Relaxed crystal structures

NaLa4Te5 (Immm), relaxed in r2SCAN:
{"group": "Immm", "cell": {"a": 4.588, "b": 6.485, "c": 23.014}, "sites": [["Na", "2a", 0, 0, 0], ["La", "4i", 0, 0, 0.2017], ["La", "4i", 0, 0, 0.4], ["Te", "2d", 0.5, 0, 0.5], ["Te", "4j", 0.5, 0, 0.0999], ["Te", "4j", 0.5, 0, 0.3011]]}

Y2CdTe (Cmcm), relaxed in r2SCAN:
{"group": "Cmcm", "cell": {"a": 4.267, "b": 23.974, "c": 4.429}, "sites": [["Y", "4c", 0, 0.0665, 0.25], ["Y", "4c", 0, 0.3266, 0.25], ["Cd", "4c", 0, 0.4586, 0.25], ["Te", "4c", 0, 0.1948, 0.25]]}

PbLa3Te2 (Immm), relaxed in r2SCAN:
{"group": "Immm", "cell": {"a": 4.656, "b": 6.543, "c": 13.893}, "sites": [["Pb", "2a", 0, 0, 0], ["La", "2d", 0.5, 0, 0.5], ["La", "4j", 0.5, 0, 0.1621], ["Te", "4i", 0, 0, 0.3324]]}
